Relaxed crystal structures

Ti3NbAl2C2 (P3m1), relaxed in LDA:
{"group": "P3m1", "cell": {"a": 3.022, "c": 13.623}, "sites": [["Ti", "1a", 0, 0, 0], ["Ti", "1a", 0, 0, 0.3296], ["Ti", "1b", "1/3", "2/3", 0.4956], ["Nb", "1b", "1/3", "2/3", 0.8247], ["Al", "1a", 0, 0, 0.6591], ["Al", "1b", "1/3", "2/3", 0.1652], ["C", "1c", "2/3", "1/3", 0.4124], ["C", "1c", "2/3", "1/3", 0.9182]]}
